Relaxed point defects in Ga27As26N (P1)

Each is one defect in a periodic cell, named by the atoms that it adds and removes. Nearby atoms may have rearranged, and its site needn't be the most stable one. Unless it was free, the lattice is the bulk crystal's, which may come from another functional.

Cr in place of one Ga atom (As52CrGa53N2, charge +3, atomic moments summing to 1.9 μB), loosely relaxed in r2SCAN:
108
Lattice="-13.7637 0.0011 0.0001 -5.7343 13.1321 0.0014 -1.1463 -5.314 -13.2642" pbc="T T T"
Ga -14.902 -5.291 -13.261
As -13.772 5.412 -12.864
As -6.889 5.41 -12.859
Ga -18.334 4.658 -12.767
Ga -11.456 4.661 -12.775
As -11.466 2.244 -12.39
As -4.592 2.245 -12.362
Ga -16.045 1.433 -12.243
Ga -9.172 1.436 -12.234
As -16.054 -0.956 -11.76
As -9.176 -0.958 -11.774
Ga -6.849 -1.752 -11.739
Ga -13.73 -1.747 -11.734
As -13.77 -4.178 -11.407
As -6.897 -4.179 -11.418
Ga -17.193 8.197 -11.312
Ga -10.315 8.217 -11.309
As -17.182 5.77 -10.914
As -10.313 5.777 -10.919
Ga -14.924 4.882 -10.761
Ga -8.051 4.915 -10.755
Ga -12.596 1.712 -10.301
Ga -5.75 1.718 -10.27
As -14.915 2.456 -10.333
As -8.096 2.463 -10.275
As -12.635 -0.67 -9.825
As -5.74 -0.671 -9.836
Ga -10.228 -1.332 -9.544
Ga -3.313 -1.301 -9.515
As -16.041 9.32 -9.438
As -9.162 9.34 -9.442
Ga -13.777 8.417 -9.329
Ga -6.904 8.436 -9.32
As -13.74 5.998 -8.945
As -6.854 6.008 -8.946
Ga -18.311 5.191 -8.833
Ga -11.432 5.199 -8.836
As -4.514 2.763 -8.451
As -11.327 2.738 -8.442
Cr -9.18 1.527 -8.256
Ga -16.066 1.656 -8.278
N -2.322 -0.37 -7.983
N -9.215 -0.348 -7.996
Ga -7.216 -1.056 -7.885
Ga -14.144 -1.037 -7.879
As -19.578 9.643 -7.513
As -12.699 9.634 -7.513
Ga -17.269 8.807 -7.403
Ga -10.378 8.815 -7.406
As -17.231 6.384 -7.004
As -10.358 6.388 -7.003
Ga -14.962 5.499 -6.897
Ga -8.083 5.529 -6.901
As -8.118 3.047 -6.61
As -14.938 3.061 -6.55
Ga -12.618 2.332 -6.376
Ga -5.772 2.332 -6.41
Ga -3.328 -0.788 -6.25
Ga -10.242 -0.795 -6.226
As -12.649 -0.089 -6.135
As -5.751 -0.086 -6.132
As -16.064 9.932 -5.613
As -9.182 9.944 -5.613
Ga -13.81 9.038 -5.433
Ga -6.932 9.033 -5.441
As -13.8 6.622 -5.048
As -6.921 6.614 -5.039
Ga -11.495 5.854 -4.911
Ga -4.612 5.852 -4.917
As -4.602 3.433 -4.557
As -11.484 3.444 -4.529
Ga -16.047 2.642 -4.412
Ga -9.184 2.647 -4.419
As -9.185 0.213 -4.206
As -2.3 0.211 -4.207
Ga -13.744 -0.564 -3.996
Ga -6.862 -0.56 -4.002
As -5.766 10.149 -3.598
As -12.642 10.156 -3.591
Ga -17.212 9.415 -3.494
Ga -10.324 9.421 -3.495
As -17.217 6.983 -3.092
As -10.333 6.991 -3.093
Ga -14.933 6.154 -2.941
Ga -8.045 6.161 -2.919
Ga -5.726 2.95 -2.451
As -14.928 3.742 -2.523
As -8.035 3.744 -2.545
Ga -12.621 2.946 -2.434
Ga -10.316 -0.266 -2.062
Ga -3.43 -0.26 -2.066
As -12.629 0.515 -2.111
As -5.743 0.516 -2.115
As -16.06 10.459 -1.616
As -9.175 10.468 -1.616
Ga -13.76 9.661 -1.481
Ga -6.874 9.666 -1.478
As -13.778 7.244 -1.087
As -6.883 7.255 -1.069
Ga -11.467 6.475 -0.988
Ga -4.572 6.479 -0.977
As -11.471 4.056 -0.583
As -4.588 4.055 -0.586
Ga -9.166 3.255 -0.419
Ga -2.284 3.26 -0.397
As -9.18 0.823 -0.169
As -2.294 0.82 -0.167
Ga -6.881 0.017 -0.009

Cr in place of one Ga atom (As52CrGa53N2, charge +1, atomic moments summing to 1.9 μB), loosely relaxed in r2SCAN:
108
Lattice="-13.7637 0.0011 0.0001 -5.7343 13.1321 0.0014 -1.1463 -5.314 -13.2642" pbc="T T T"
As -13.782 5.418 -12.869
As -6.894 5.413 -12.864
Ga -18.344 4.662 -12.768
Ga -11.471 4.664 -12.777
As -11.473 2.25 -12.396
As -4.595 2.253 -12.369
Ga -16.048 1.435 -12.246
Ga -9.187 1.433 -12.239
As -9.177 -0.956 -11.777
As -16.056 -0.949 -11.766
Ga -6.85 -1.752 -11.74
Ga -13.734 -1.746 -11.738
As -13.773 -4.175 -11.423
As -6.897 -4.176 -11.428
Ga -17.198 8.204 -11.318
Ga -10.318 8.218 -11.312
As -17.192 5.777 -10.919
As -10.32 5.779 -10.926
Ga -14.93 4.9 -10.76
Ga -8.055 4.922 -10.757
Ga -12.606 1.722 -10.307
Ga -5.753 1.727 -10.272
As -14.927 2.469 -10.345
As -8.103 2.466 -10.278
As -12.637 -0.663 -9.831
As -5.741 -0.665 -9.841
Ga -10.229 -1.332 -9.545
Ga -3.313 -1.3 -9.518
As -16.044 9.318 -9.442
As -9.161 9.34 -9.446
Ga -13.771 8.429 -9.332
Ga -6.895 8.446 -9.328
As -13.745 6.002 -8.95
As -6.856 6.012 -8.948
Ga -18.308 5.199 -8.832
Ga -11.428 5.214 -8.836
As -11.334 2.742 -8.446
As -4.522 2.762 -8.448
Cr -9.182 1.536 -8.252
Ga -16.061 1.666 -8.281
N -9.214 -0.351 -7.997
N -2.32 -0.37 -7.984
Ga -7.213 -1.056 -7.885
Ga -14.136 -1.035 -7.88
As -19.572 9.638 -7.512
As -12.695 9.627 -7.513
Ga -17.255 8.8 -7.398
Ga -10.363 8.815 -7.401
As -17.226 6.374 -7
As -10.355 6.384 -6.997
Ga -14.945 5.5 -6.894
Ga -8.075 5.532 -6.899
As -8.115 3.051 -6.602
As -14.938 3.057 -6.547
Ga -12.615 2.331 -6.373
Ga -5.768 2.33 -6.4
Ga -10.232 -0.805 -6.221
Ga -3.325 -0.794 -6.248
As -12.64 -0.09 -6.131
As -5.752 -0.087 -6.131
As -16.055 9.924 -5.609
As -9.176 9.938 -5.605
Ga -13.797 9.029 -5.428
Ga -6.924 9.03 -5.44
As -13.795 6.614 -5.043
As -6.913 6.611 -5.034
Ga -11.488 5.849 -4.906
Ga -4.603 5.846 -4.911
As -4.6 3.433 -4.55
As -11.484 3.44 -4.524
Ga -16.044 2.633 -4.407
Ga -9.186 2.64 -4.412
As -9.177 0.214 -4.203
As -2.295 0.21 -4.206
Ga -13.742 -0.575 -3.993
Ga -6.856 -0.575 -3.995
As -5.759 10.144 -3.592
As -12.639 10.152 -3.589
Ga -17.209 9.406 -3.489
Ga -10.324 9.411 -3.488
As -17.213 6.982 -3.09
As -10.33 6.989 -3.092
Ga -14.93 6.148 -2.936
Ga -8.049 6.155 -2.919
As -14.929 3.746 -2.526
As -8.03 3.747 -2.543
Ga -12.63 2.937 -2.429
Ga -5.727 2.942 -2.443
Ga -10.32 -0.275 -2.057
Ga -3.437 -0.273 -2.062
As -12.627 0.515 -2.112
As -5.743 0.52 -2.117
As -16.06 10.463 -1.615
As -9.177 10.467 -1.615
Ga -13.763 9.656 -1.479
Ga -6.882 9.659 -1.478
As -13.779 7.25 -1.091
As -6.882 7.255 -1.069
Ga -11.474 6.473 -0.99
Ga -4.576 6.476 -0.975
As -11.474 4.06 -0.588
As -4.587 4.061 -0.588
Ga -9.176 3.253 -0.421
Ga -2.29 3.255 -0.398
As -9.178 0.83 -0.174
As -2.298 0.828 -0.172
Ga -13.77 0.019 -0.002
Ga -6.885 0.014 -0.009

Cr in place of one Ga atom (As52CrGa53N2, charge -1, atomic moments summing to 3.2 μB), loosely relaxed in r2SCAN:
108
Lattice="-13.7637 0.0011 0.0001 -5.7343 13.1321 0.0014 -1.1463 -5.314 -13.2642" pbc="T T T"
As -13.778 5.419 -12.868
As -6.899 5.43 -12.875
Ga -18.358 4.652 -12.778
Ga -11.46 4.669 -12.766
As -4.594 2.244 -12.378
As -11.458 2.256 -12.39
Ga -16.052 1.441 -12.254
Ga -9.142 1.468 -12.248
As -16.051 -0.943 -11.76
As -9.172 -0.935 -11.757
Ga -13.722 -1.734 -11.725
Ga -6.853 -1.745 -11.732
As -13.765 -4.169 -11.424
As -6.893 -4.171 -11.422
Ga -17.195 8.181 -11.316
Ga -10.312 8.216 -11.311
As -17.206 5.757 -10.926
As -10.305 5.795 -10.924
Ga -14.937 4.893 -10.76
Ga -8.045 4.871 -10.771
As -14.933 2.463 -10.351
Ga -5.817 1.746 -10.304
Ga -12.592 1.759 -10.274
As -8.13 2.478 -10.307
As -5.753 -0.655 -9.831
As -12.608 -0.646 -9.829
Ga -10.181 -1.357 -9.509
Ga -3.326 -1.29 -9.513
As -16.052 9.3 -9.451
As -3.424 -3.783 -9.444
Ga -13.78 8.431 -9.325
Ga -6.893 8.436 -9.327
As -13.758 6.016 -8.959
As -6.873 6.014 -8.96
Ga -18.334 5.185 -8.837
Ga -11.448 5.227 -8.84
As -4.566 2.749 -8.452
As -11.369 2.825 -8.447
Ga -16.09 1.682 -8.284
Cr -9.287 1.454 -8.214
N -9.186 -0.554 -7.954
N -2.322 -0.358 -7.984
Ga -7.238 -1.099 -7.876
Ga -14.127 -1.017 -7.884
As -19.572 9.649 -7.52
As -12.67 9.598 -7.507
Ga -17.255 8.791 -7.397
Ga -10.352 8.793 -7.392
As -17.241 6.365 -7.008
As -10.342 6.382 -7.001
Ga -14.958 5.494 -6.905
Ga -8.065 5.487 -6.89
As -8.144 3.066 -6.57
As -14.953 3.055 -6.539
Ga -5.827 2.345 -6.388
Ga -12.614 2.356 -6.403
Ga -3.335 -0.78 -6.25
Ga -10.19 -0.845 -6.237
As -12.616 -0.076 -6.139
As -5.761 -0.085 -6.138
As -16.062 9.897 -5.591
As -9.169 9.948 -5.61
Ga -13.8 9.012 -5.434
Ga -6.912 9.041 -5.439
As -13.795 6.599 -5.05
As -6.911 6.626 -5.053
Ga -11.482 5.842 -4.914
Ga -4.609 5.844 -4.912
As -11.466 3.435 -4.526
As -4.609 3.431 -4.546
Ga -16.059 2.649 -4.403
Ga -9.142 2.664 -4.404
As -9.172 0.221 -4.211
As -2.292 0.222 -4.209
Ga -13.728 -0.554 -4.008
Ga -6.858 -0.574 -3.999
As -12.638 10.147 -3.594
As -5.751 10.164 -3.595
Ga -17.208 9.396 -3.483
Ga -10.32 9.412 -3.494
As -17.207 6.977 -3.093
As -10.32 6.987 -3.099
Ga -14.924 6.145 -2.94
Ga -8.034 6.151 -2.942
As -14.922 3.745 -2.52
As -8.033 3.751 -2.504
Ga -12.612 2.955 -2.436
Ga -5.731 2.95 -2.435
Ga -10.309 -0.267 -2.071
Ga -3.432 -0.266 -2.063
As -12.618 0.531 -2.12
As -5.742 0.522 -2.116
As -16.058 10.467 -1.615
As -9.174 10.472 -1.617
Ga -13.761 9.658 -1.48
Ga -6.876 9.663 -1.485
As -13.771 7.25 -1.096
As -6.882 7.254 -1.105
Ga -11.458 6.489 -0.983
Ga -4.579 6.478 -0.983
As -11.466 4.073 -0.581
As -4.584 4.064 -0.582
Ga -9.165 3.268 -0.382
Ga -2.286 3.263 -0.393
As -9.177 0.833 -0.173
As -2.29 0.837 -0.174
Ga -13.758 0.026 -0.009
Ga -6.883 0.018 -0.003

Cr in place of one Ga atom (As52CrGa53N2, charge -3, atomic moments summing to 3.2 μB), loosely relaxed in r2SCAN:
108
Lattice="-13.7637 0.0011 0.0001 -5.7343 13.1321 0.0014 -1.1463 -5.314 -13.2642" pbc="T T T"
Ga -8.034 -5.29 -13.253
As -13.775 5.418 -12.866
As -6.901 5.428 -12.868
Ga -18.359 4.645 -12.78
Ga -11.456 4.655 -12.753
As -11.465 2.242 -12.37
As -4.597 2.238 -12.385
Ga -16.062 1.43 -12.264
Ga -9.136 1.467 -12.221
As -16.034 -0.959 -11.782
As -9.169 -0.949 -11.813
Ga -13.701 -1.732 -11.716
Ga -6.849 -1.743 -11.736
As -13.758 -4.17 -11.412
As -6.882 -4.172 -11.41
Ga -17.193 8.166 -11.281
Ga -10.302 8.202 -11.288
As -17.21 5.742 -10.92
As -10.308 5.775 -10.903
Ga -8.048 4.831 -10.758
Ga -14.938 4.884 -10.756
As -14.957 2.454 -10.363
Ga -5.819 1.75 -10.304
As -8.133 2.44 -10.254
Ga -12.62 1.748 -10.248
As -5.71 -0.656 -9.862
As -12.608 -0.663 -9.809
Ga -10.159 -1.373 -9.571
Ga -3.323 -1.285 -9.537
As -16.056 9.29 -9.445
As -9.15 9.344 -9.432
Ga -13.784 8.427 -9.313
Ga -6.887 8.425 -9.317
As -13.765 6.011 -8.953
As -6.881 6.003 -8.952
Ga -18.336 5.198 -8.82
Ga -11.471 5.155 -8.827
As -11.38 2.767 -8.443
As -4.577 2.76 -8.444
Ga -16.116 1.69 -8.289
Cr -9.282 1.32 -8.16
N -9.07 -0.689 -8.107
N -2.361 -0.349 -7.994
Ga -7.179 -1.13 -7.939
Ga -14.17 -1.014 -7.866
As -19.569 9.648 -7.52
As -12.633 9.573 -7.51
Ga -10.337 8.75 -7.383
Ga -17.225 8.852 -7.355
As -10.327 6.342 -7.01
As -17.242 6.406 -6.998
Ga -8.045 5.442 -6.865
Ga -14.978 5.5 -6.898
As -8.125 3.033 -6.585
As -14.995 3.067 -6.532
Ga -10.156 -0.478 -6.388
Ga -12.665 2.346 -6.433
Ga -5.826 2.345 -6.372
Ga -3.357 -0.774 -6.249
As -12.693 -0.08 -6.141
As -5.77 -0.096 -6.146
As -9.164 9.941 -5.608
As -16.05 10.08 -5.616
Ga -13.838 9.064 -5.454
Ga -6.899 9.053 -5.431
As -13.801 6.632 -5.062
As -6.906 6.637 -5.045
Ga -11.487 5.837 -4.924
Ga -4.605 5.845 -4.908
As -11.474 3.422 -4.552
As -4.6 3.432 -4.534
Ga -2.303 2.64 -4.391
Ga -9.13 2.652 -4.419
As -2.333 0.214 -4.176
As -9.173 0.226 -4.141
Ga -6.87 -0.557 -3.991
Ga -13.763 -0.535 -4.009
As -12.638 10.157 -3.595
As -5.742 10.179 -3.587
Ga -17.175 9.435 -3.534
Ga -10.322 9.412 -3.495
As -17.2 7 -3.104
As -10.324 6.984 -3.097
Ga -14.92 6.151 -2.951
Ga -8.032 6.159 -2.936
Ga -12.603 2.945 -2.452
As -14.912 3.746 -2.528
As -8.037 3.758 -2.525
Ga -5.739 2.954 -2.437
As -12.613 0.523 -2.111
As -5.753 0.527 -2.101
Ga -10.285 -0.252 -2.025
Ga -3.45 -0.25 -2.031
As -16.062 10.471 -1.61
As -9.182 10.475 -1.61
Ga -13.764 9.663 -1.482
Ga -6.876 9.669 -1.486
As -13.766 7.249 -1.098
As -6.886 7.262 -1.094
Ga -11.451 6.482 -0.975
Ga -4.58 6.485 -0.995
As -11.464 4.06 -0.59
As -4.584 4.064 -0.591
Ga -9.158 3.267 -0.415
Ga -2.283 3.262 -0.406
As -9.183 0.838 -0.123
As -2.285 0.836 -0.149
Ga -13.747 0.029 0

Cr in place of one Ga atom (As52CrGa53N2, charge -2, atomic moments summing to 3.8 μB), loosely relaxed in r2SCAN:
108
Lattice="-13.7637 0.0011 0.0001 -5.7343 13.1321 0.0014 -1.1463 -5.314 -13.2642" pbc="T T T"
As -13.776 5.419 -12.867
As -6.896 5.442 -12.885
Ga -18.36 4.65 -12.785
Ga -11.456 4.662 -12.759
As -4.588 2.241 -12.397
As -11.46 2.252 -12.373
Ga -16.059 1.438 -12.269
Ga -9.135 1.478 -12.224
As -16.056 -0.945 -11.76
Ga -13.725 -1.732 -11.724
Ga -6.857 -1.742 -11.721
As -9.175 -0.931 -11.744
As -13.766 -4.167 -11.426
As -6.897 -4.171 -11.413
Ga -17.197 8.175 -11.314
Ga -10.316 8.207 -11.305
As -17.21 5.753 -10.933
As -10.304 5.786 -10.916
Ga -14.941 4.892 -10.759
Ga -8.035 4.869 -10.78
As -14.957 2.46 -10.365
Ga -12.621 1.775 -10.255
Ga -5.805 1.763 -10.317
As -8.099 2.49 -10.302
As -12.626 -0.639 -9.831
As -5.76 -0.641 -9.828
Ga -10.204 -1.34 -9.494
Ga -3.343 -1.288 -9.512
As -16.065 9.305 -9.46
As -9.16 9.345 -9.439
Ga -13.793 8.431 -9.315
Ga -6.892 8.436 -9.326
As -13.759 6.016 -8.96
As -6.876 6.017 -8.958
Ga -18.337 5.187 -8.839
Ga -11.459 5.172 -8.835
As -11.368 2.779 -8.455
As -4.566 2.752 -8.449
Ga -16.1 1.688 -8.286
Cr -9.2 1.42 -8.231
N -2.333 -0.356 -7.984
Ga -7.261 -1.074 -7.873
Ga -14.135 -1.014 -7.885
N -9.201 -0.637 -7.943
As -12.663 9.603 -7.51
As -19.572 9.652 -7.521
Ga -17.252 8.794 -7.398
Ga -10.357 8.772 -7.39
As -17.245 6.368 -7.009
As -10.335 6.362 -7.013
Ga -14.965 5.491 -6.91
Ga -8.049 5.47 -6.876
As -8.101 3.063 -6.576
As -14.974 3.057 -6.525
Ga -12.633 2.369 -6.438
Ga -5.807 2.368 -6.368
Ga -10.21 -0.833 -6.252
Ga -3.347 -0.778 -6.249
As -12.631 -0.066 -6.141
As -5.764 -0.073 -6.136
As -16.067 9.903 -5.586
As -9.168 9.944 -5.613
Ga -13.803 9.014 -5.446
Ga -6.905 9.05 -5.435
As -13.793 6.598 -5.056
As -6.903 6.639 -5.052
Ga -11.476 5.837 -4.923
Ga -4.606 5.845 -4.909
As -11.465 3.429 -4.546
As -4.591 3.437 -4.521
Ga -16.055 2.651 -4.383
Ga -9.129 2.671 -4.43
As -9.176 0.225 -4.22
As -2.293 0.219 -4.203
Ga -6.862 -0.572 -4.003
Ga -13.726 -0.548 -4.009
As -12.641 10.146 -3.598
As -5.745 10.171 -3.592
Ga -17.203 9.393 -3.483
Ga -10.321 9.41 -3.496
As -17.203 6.976 -3.091
As -10.317 6.985 -3.102
Ga -14.917 6.145 -2.943
Ga -8.028 6.153 -2.945
As -14.908 3.746 -2.511
As -8.04 3.752 -2.505
Ga -12.595 2.96 -2.445
Ga -5.739 2.953 -2.427
Ga -10.297 -0.258 -2.077
Ga -3.436 -0.269 -2.06
As -12.61 0.538 -2.122
As -5.745 0.521 -2.115
As -16.055 10.473 -1.617
As -9.176 10.468 -1.616
Ga -13.76 9.659 -1.481
Ga -6.874 9.662 -1.486
As -13.761 7.25 -1.1
As -6.888 7.253 -1.1
Ga -11.444 6.495 -0.978
Ga -4.585 6.475 -0.989
As -11.462 4.076 -0.58
As -4.588 4.062 -0.576
Ga -9.157 3.278 -0.374
Ga -2.287 3.263 -0.391
As -9.179 0.838 -0.169
As -2.294 0.836 -0.171
Ga -13.755 0.034 -0.016
Ga -6.884 0.02 0.001

Cr in place of one Ga atom (As52CrGa53N2, atomic moments summing to 2.6 μB), loosely relaxed in r2SCAN:
108
Lattice="-13.7637 0.0011 0.0001 -5.7343 13.1321 0.0014 -1.1463 -5.314 -13.2642" pbc="T T T"
As -13.781 5.422 -12.868
As -6.9 5.422 -12.864
Ga -18.354 4.657 -12.77
Ga -11.464 4.675 -12.77
As -4.599 2.248 -12.364
As -11.47 2.26 -12.39
Ga -16.05 1.439 -12.244
Ga -9.177 1.445 -12.224
As -9.179 -0.952 -11.764
As -16.056 -0.944 -11.766
Ga -13.731 -1.742 -11.737
Ga -6.854 -1.746 -11.736
As -13.769 -4.171 -11.426
As -6.898 -4.17 -11.422
Ga -17.197 8.192 -11.318
Ga -10.317 8.227 -11.313
As -17.199 5.767 -10.923
As -10.319 5.805 -10.926
Ga -14.932 4.897 -10.758
Ga -8.059 4.918 -10.755
Ga -12.594 1.736 -10.286
Ga -5.784 1.736 -10.273
As -14.925 2.467 -10.345
As -8.116 2.501 -10.282
As -12.624 -0.659 -9.834
As -5.753 -0.661 -9.831
Ga -10.213 -1.359 -9.517
Ga -3.32 -1.294 -9.516
As -3.427 -3.782 -9.444
As -16.047 9.299 -9.445
Ga -13.772 8.421 -9.325
Ga -6.894 8.45 -9.329
As -13.745 6.002 -8.952
As -6.863 6.031 -8.954
Ga -18.324 5.197 -8.835
Ga -11.43 5.213 -8.836
As -11.333 2.786 -8.452
As -4.534 2.761 -8.452
Ga -16.07 1.675 -8.282
Cr -9.196 1.492 -8.249
N -9.201 -0.47 -7.976
N -2.32 -0.362 -7.986
Ga -7.238 -1.089 -7.878
Ga -14.131 -1.028 -7.883
As -19.572 9.645 -7.514
As -12.68 9.606 -7.508
Ga -17.256 8.79 -7.396
Ga -10.356 8.805 -7.394
As -17.235 6.366 -7.001
As -10.349 6.388 -6.999
Ga -14.951 5.495 -6.899
Ga -8.071 5.519 -6.899
As -8.115 3.073 -6.614
As -14.934 3.053 -6.546
Ga -12.601 2.335 -6.392
Ga -5.786 2.33 -6.403
Ga -3.33 -0.785 -6.251
Ga -10.218 -0.844 -6.235
As -12.629 -0.089 -6.134
As -5.76 -0.092 -6.14
As -16.058 9.9 -5.597
As -9.173 9.947 -5.606
Ga -13.797 9.015 -5.431
Ga -6.92 9.036 -5.437
As -13.796 6.603 -5.046
As -6.916 6.62 -5.038
Ga -11.484 5.847 -4.911
Ga -4.609 5.845 -4.909
As -4.604 3.431 -4.552
As -11.473 3.439 -4.529
Ga -16.048 2.64 -4.41
Ga -9.167 2.643 -4.433
As -9.177 0.212 -4.217
As -2.293 0.217 -4.21
Ga -13.737 -0.568 -3.996
Ga -6.858 -0.576 -4
As -12.641 10.148 -3.592
As -5.756 10.151 -3.589
Ga -17.209 9.4 -3.482
Ga -10.323 9.414 -3.49
As -17.214 6.979 -3.087
As -10.328 6.991 -3.092
Ga -14.93 6.146 -2.938
Ga -8.045 6.154 -2.922
As -14.926 3.745 -2.526
As -8.03 3.744 -2.544
Ga -12.62 2.947 -2.436
Ga -5.727 2.943 -2.443
Ga -10.317 -0.268 -2.068
Ga -3.434 -0.267 -2.064
As -12.625 0.524 -2.115
As -5.742 0.519 -2.119
As -16.058 10.466 -1.613
As -9.175 10.472 -1.615
Ga -13.762 9.657 -1.478
Ga -6.88 9.661 -1.476
As -13.78 7.249 -1.092
As -6.885 7.253 -1.069
Ga -11.469 6.486 -0.984
Ga -4.578 6.477 -0.972
As -11.471 4.071 -0.589
As -4.588 4.062 -0.587
Ga -9.172 3.261 -0.415
Ga -2.289 3.261 -0.399
As -9.178 0.833 -0.177
As -2.296 0.836 -0.175
Ga -13.767 0.022 -0.004
Ga -6.884 0.02 -0.006

Cr in place of one Ga atom (As52CrGa53N2, charge +1, atomic moments summing to 2 μB), loosely relaxed in HSE06:
108
Lattice="-13.7637 0.0011 0.0001 -5.7343 13.1321 0.0014 -1.1463 -5.314 -13.2642" pbc="T T T"
As -13.78 5.417 -12.869
As -6.895 5.415 -12.865
Ga -18.345 4.662 -12.765
Ga -11.468 4.667 -12.777
As -11.466 2.254 -12.398
As -4.593 2.252 -12.369
Ga -16.046 1.432 -12.247
Ga -9.184 1.43 -12.237
As -16.06 -0.951 -11.763
As -9.176 -0.957 -11.772
Ga -6.85 -1.753 -11.74
Ga -13.737 -1.747 -11.739
As -13.772 -4.174 -11.422
As -6.895 -4.177 -11.427
Ga -17.196 8.202 -11.319
Ga -10.314 8.218 -11.313
As -17.19 5.775 -10.918
As -10.318 5.781 -10.925
Ga -14.928 4.893 -10.764
Ga -8.053 4.928 -10.759
Ga -12.597 1.722 -10.309
Ga -5.755 1.728 -10.274
As -14.922 2.461 -10.343
As -8.103 2.479 -10.28
As -12.639 -0.661 -9.83
As -5.744 -0.663 -9.839
Ga -10.231 -1.335 -9.544
Ga -3.316 -1.3 -9.513
As -16.044 9.32 -9.442
As -9.159 9.342 -9.445
Ga -13.771 8.428 -9.331
Ga -6.894 8.443 -9.326
As -13.75 6.004 -8.953
As -6.855 6.013 -8.952
Ga -18.308 5.199 -8.832
Ga -11.43 5.223 -8.838
As -4.522 2.761 -8.452
As -11.335 2.76 -8.447
Ga -16.062 1.662 -8.279
Cr -9.179 1.519 -8.244
N -9.215 -0.384 -7.99
N -2.323 -0.37 -7.984
Ga -7.214 -1.064 -7.884
Ga -14.144 -1.038 -7.883
As -19.575 9.639 -7.512
As -12.693 9.625 -7.514
Ga -17.257 8.8 -7.399
Ga -10.363 8.813 -7.401
As -17.227 6.372 -7.001
As -10.354 6.382 -6.999
Ga -14.949 5.495 -6.898
Ga -8.072 5.544 -6.905
As -8.109 3.073 -6.597
As -14.934 3.05 -6.542
Ga -12.606 2.331 -6.37
Ga -5.765 2.329 -6.406
Ga -3.325 -0.791 -6.25
Ga -10.24 -0.815 -6.221
As -12.647 -0.089 -6.136
As -5.752 -0.086 -6.135
As -16.058 9.92 -5.606
As -9.178 9.943 -5.608
Ga -13.797 9.028 -5.43
Ga -6.925 9.034 -5.438
As -13.797 6.612 -5.047
As -6.914 6.615 -5.033
Ga -4.604 5.847 -4.91
Ga -11.488 5.855 -4.904
As -4.601 3.434 -4.553
As -11.477 3.447 -4.524
Ga -16.046 2.635 -4.403
Ga -9.183 2.637 -4.414
As -9.18 0.212 -4.208
As -2.297 0.211 -4.207
Ga -13.745 -0.573 -3.993
Ga -6.858 -0.572 -3.997
As -5.762 10.146 -3.59
As -12.641 10.152 -3.591
Ga -17.212 9.408 -3.484
Ga -10.326 9.415 -3.488
As -17.214 6.983 -3.087
As -10.33 6.992 -3.088
Ga -14.929 6.148 -2.937
Ga -8.051 6.15 -2.923
As -14.928 3.745 -2.523
As -8.032 3.741 -2.543
Ga -12.627 2.941 -2.429
Ga -5.728 2.942 -2.441
Ga -10.32 -0.272 -2.059
Ga -3.438 -0.27 -2.063
As -12.627 0.517 -2.115
As -5.744 0.521 -2.119
As -16.061 10.464 -1.612
As -9.175 10.468 -1.616
Ga -13.765 9.659 -1.479
Ga -6.883 9.658 -1.476
As -13.781 7.254 -1.093
As -6.887 7.252 -1.073
Ga -11.475 6.475 -0.987
Ga -4.578 6.476 -0.974
As -11.469 4.06 -0.587
As -4.587 4.06 -0.588
Ga -9.173 3.25 -0.416
Ga -2.292 3.253 -0.396
As -9.176 0.827 -0.174
As -2.295 0.826 -0.173
Ga -13.765 0.019 -0.002
Ga -6.882 0.013 -0.009
